Relaxed structures: Cc Cu2GeS3(010) on C2221 BaNb2O6(010)

2 cells of Cu2GeS3(010) on 1 of BaNb2O6(010), with [101] along [100]; the film is strained by +4.2% and −1.4% in the plane and −0.3% along its normal. The learned potential PET-MAD placed the film on the substrate, for up to three pairs of terminations. DFT then relaxed up to 6 Å on each side of the interface, with the rest of the substrate held and the rest of the film rigid, and the same atoms of each slab alone.

The interface (12 Ba, 32 Cu, 16 Ge, 24 Nb, 72 O and 48 S atoms), relaxed in r2SCAN+rVV10:
204
Lattice="7.7481 0 0 0 10.291 0 0 0 53.76" pbc="T T F"
O 2.145 5.665 6.52
O 5.612 9.771 6.512
O 6.029 2.461 7.679
O 1.72 2.679 7.683
Ba 3.873 7.713 7.689
O 0.125 0.293 7.921
Nb 5.693 0.52 7.934
Nb 2.049 4.622 7.94
O 7.624 4.846 7.92
O 3.744 0.775 8.045
O 4.002 4.357 8.062
Nb 1.81 0.953 8.437
Nb 5.935 4.185 8.438
Ba 0.001 7.717 8.382
O 5.578 6.231 9.085
O 2.163 6.31 9.073
O 5.583 9.124 9.07
O 2.17 9.202 9.085
O 5.97 1.124 10.197
O 1.778 4.018 10.201
O 1.719 1.225 10.257
O 6.029 3.915 10.257
O 7.736 6.285 10.779
O 0.013 9.147 10.781
Nb 2.041 5.707 10.954
Nb 5.865 6.056 11.005
Nb 1.888 9.38 11.006
Nb 5.713 9.727 10.952
Ba 3.875 2.573 11.345
O 3.888 5.453 11.252
O 3.862 9.976 11.251
O 2.237 7.697 11.747
O 5.515 7.737 11.748
Ba 0.002 2.572 11.835
O 1.502 0 12.721
O 6.291 0 12.721
O 1.457 5.146 12.721
O 6.247 5.146 12.721
Ba 0 7.718 13.607
O 2.228 2.57 13.69
O 5.52 2.576 13.69
O 3.87 0.347 14.179
O 3.878 4.798 14.179
Ba 3.874 7.718 14.289
Nb 5.663 0.748 14.415
Nb 2.086 4.397 14.415
Nb 1.812 0.793 14.47
Nb 5.936 4.353 14.47
O 0.008 1.198 14.677
O 7.74 3.948 14.677
O 1.688 6.265 15.179
O 6.064 6.263 15.208
O 1.685 9.174 15.208
O 6.06 9.172 15.179
O 2.186 1.119 16.382
O 5.559 1.117 16.353
O 2.19 4.028 16.353
O 5.562 4.026 16.382
O 3.866 6.343 16.884
O 3.882 9.093 16.884
Nb 2.062 5.938 17.091
Nb 5.96 5.894 17.146
Nb 1.788 9.543 17.146
Nb 5.686 9.498 17.091
Ba 0 2.573 17.272
O 0.004 5.493 17.382
O 7.744 9.944 17.382
O 1.646 7.715 17.871
O 6.102 7.721 17.871
Ba 3.874 2.573 17.954
O 2.417 0 18.84
O 5.376 0 18.84
O 2.373 5.146 18.84
O 5.331 5.146 18.84
Ba 3.867 7.702 19.715
O 6.117 2.54 19.8
O 1.639 2.6 19.832
O 7.747 0.354 20.331
O 0.013 4.804 20.296
Ba 7.733 7.734 20.254
Nb 1.802 0.853 20.512
Nb 5.981 4.284 20.49
Nb 5.689 0.631 20.631
Nb 2.072 4.501 20.651
O 3.886 1.155 20.771
O 3.876 4.001 20.785
O 5.603 6.315 21.27
O 2.13 9.075 21.266
O 5.596 9.166 21.338
O 2.098 6.246 21.408
O 1.771 1.101 22.446
O 6.06 4.009 22.427
O 5.998 1.107 22.569
O 1.72 3.988 22.559
Nb 5.68 5.968 23.089
Nb 1.957 9.373 23.088
Ba 3.876 2.597 23.253
O 0.115 9.45 23.295
Nb 1.808 5.768 23.546
O 7.666 5.881 23.497
Nb 5.706 9.656 23.526
O 3.99 5.402 23.554
O 3.803 9.997 23.605
O 2.244 7.625 23.731
O 5.64 7.759 23.673
Ba 7.74 2.474 23.844
O 6.098 0.012 25.217
O 1.917 5.008 25.225
S 4.053 2.927 26.456
S 0.257 8.089 26.46
S 4.247 8.073 26.56
S 0.327 2.905 26.797
Ge 2.188 4.163 26.832
Ge 6.131 9.255 26.805
Cu 5.998 3.817 27.119
Cu 2.232 8.957 27.086
Cu 4.218 1.691 28.406
Cu 0.337 6.872 28.385
S 2.288 0.413 28.542
S 6.101 0.404 28.488
S 2.252 5.593 28.487
S 6.144 5.588 28.53
Cu 4.205 6.828 28.455
Cu 0.32 1.543 28.623
S 4.212 2.95 30.329
Cu 2.31 4.253 30.341
Ge 6.007 4.273 30.315
S 0.339 8.089 30.339
Ge 2.142 9.4 30.325
S 0.306 3.035 30.39
S 4.176 8.164 30.367
Cu 6.179 9.381 30.352
S 6.156 0.389 32.232
S 2.233 0.455 32.21
Cu 4.235 1.689 32.234
S 2.282 5.535 32.232
S 6.107 5.6 32.21
Cu 0.361 6.835 32.234
Ge 0.204 1.693 32.258
Ge 4.078 6.839 32.258
S 0.327 2.992 34.04
S 4.201 8.137 34.04
S 4.199 2.99 34.105
Cu 2.268 4.218 34.094
Cu 6.143 4.214 34.052
S 0.325 8.135 34.105
Cu 2.269 9.36 34.052
Cu 6.142 9.363 34.094
S 2.276 0.387 35.912
S 6.109 0.459 35.936
Cu 0.358 1.691 35.912
Ge 4.073 1.69 35.887
S 6.151 5.533 35.912
S 2.235 5.604 35.936
Ge 0.199 6.836 35.887
Cu 4.232 6.836 35.912
S 0.345 2.962 37.798
S 4.17 3.028 37.775
Ge 2.141 4.266 37.824
Cu 6.172 4.262 37.799
S 4.219 8.108 37.798
S 0.296 8.173 37.775
Cu 2.298 9.408 37.799
Ge 6.015 9.412 37.824
S 6.138 0.419 39.606
Cu 4.206 1.642 39.618
S 2.264 5.565 39.606
Cu 0.332 6.787 39.618
S 2.262 0.417 39.671
Cu 0.331 1.645 39.66
S 6.136 5.562 39.671
Cu 4.205 6.791 39.66
S 0.297 3.031 41.502
S 4.213 2.96 41.478
Cu 2.295 4.264 41.478
Ge 6.01 4.263 41.453
S 0.339 8.105 41.478
S 4.172 8.177 41.502
Ge 2.136 9.409 41.453
Cu 6.169 9.409 41.478
S 2.228 0.452 43.346
S 6.102 5.598 43.346
S 6.161 0.38 43.363
Ge 0.204 1.703 43.393
Cu 4.242 1.683 43.37
S 2.287 5.525 43.363
Cu 0.368 6.829 43.37
Ge 4.079 6.848 43.393
S 0.334 2.992 45.174
Cu 6.133 4.253 45.236
S 4.208 8.137 45.174
Cu 2.259 9.398 45.236
S 4.188 2.995 45.264
Cu 2.267 4.285 45.294
S 0.314 8.14 45.264
Cu 6.141 9.43 45.294
Cu 0.314 1.188 46.538
Cu 4.188 6.334 46.538
Ge 4.21 1.277 46.618
Ge 0.336 6.422 46.618
S 2.334 0.334 47.199
S 6.208 5.479 47.199
S 6.07 0.356 47.267
S 2.196 5.501 47.267

The strained slab of Cc Cu2GeS3(010) alone (32 Cu, 16 Ge and 48 S atoms), relaxed in r2SCAN+rVV10:
96
Lattice="7.7481 0 0 0 10.291 0 0 0 34.56" pbc="T T F"
S 0.367 2.868 6.949
S 4.145 2.884 6.88
S 0.271 8.03 6.88
S 4.241 8.013 6.949
Cu 6.116 3.738 7.576
Ge 2.266 3.79 7.552
Cu 2.242 8.883 7.576
Ge 6.14 8.935 7.552
Cu 4.186 1.664 8.823
Cu 0.313 6.808 8.823
S 6.114 0.393 8.882
Cu 0.321 1.619 8.878
S 2.241 5.538 8.882
Cu 4.196 6.765 8.878
S 2.265 0.377 8.97
S 6.139 5.523 8.971
S 4.214 2.909 10.769
S 0.288 2.989 10.788
Cu 2.307 4.221 10.761
Ge 6.005 4.229 10.753
S 0.34 8.055 10.769
S 4.162 8.134 10.789
Ge 2.131 9.374 10.753
Cu 6.183 9.367 10.761
S 2.233 0.417 12.636
S 6.107 5.563 12.636
S 6.156 0.352 12.659
Ge 0.204 1.656 12.685
Cu 4.235 1.652 12.66
S 2.282 5.497 12.659
Cu 0.361 6.797 12.66
Ge 4.078 6.801 12.685
S 0.327 2.954 14.467
S 4.199 2.952 14.532
Cu 2.268 4.18 14.521
Cu 6.143 4.177 14.479
S 0.325 8.098 14.532
S 4.2 8.1 14.467
Cu 2.269 9.322 14.479
Cu 6.142 9.325 14.521
S 2.276 0.349 16.339
Cu 0.358 1.653 16.339
Ge 4.073 1.653 16.313
S 6.15 5.495 16.339
Ge 0.199 6.798 16.313
Cu 4.232 6.799 16.339
S 6.109 0.421 16.362
S 2.235 5.566 16.362
S 0.344 2.924 18.225
S 4.17 2.99 18.202
Cu 6.172 4.224 18.226
S 0.296 8.135 18.202
S 4.219 8.07 18.225
Cu 2.298 9.37 18.226
Ge 2.141 4.228 18.251
Ge 6.015 9.374 18.251
S 6.138 0.381 20.033
Cu 4.206 1.604 20.044
S 2.264 5.527 20.033
Cu 0.332 6.749 20.044
S 2.262 0.379 20.098
Cu 0.331 1.607 20.086
S 6.136 5.525 20.098
Cu 4.205 6.753 20.086
S 4.213 2.922 21.904
S 0.297 2.994 21.928
Cu 2.295 4.226 21.904
Ge 6.01 4.225 21.879
S 0.339 8.068 21.904
S 4.171 8.139 21.928
Ge 2.136 9.371 21.879
Cu 6.169 9.371 21.904
S 6.161 0.342 23.79
S 2.227 0.415 23.772
Cu 4.242 1.646 23.796
Ge 0.204 1.665 23.819
S 2.287 5.488 23.79
S 6.101 5.56 23.772
Cu 0.368 6.791 23.796
Ge 4.078 6.811 23.819
S 0.334 2.954 25.6
S 4.208 8.099 25.6
S 4.187 2.957 25.691
Cu 2.267 4.247 25.721
Cu 6.133 4.215 25.663
S 0.313 8.103 25.691
Cu 2.259 9.361 25.663
Cu 6.141 9.393 25.721
Cu 0.314 1.15 26.965
Ge 4.21 1.239 27.044
Cu 4.188 6.296 26.965
Ge 0.336 6.385 27.044
S 2.334 0.296 27.626
S 6.208 5.442 27.626
S 6.07 0.318 27.693
S 2.196 5.464 27.693
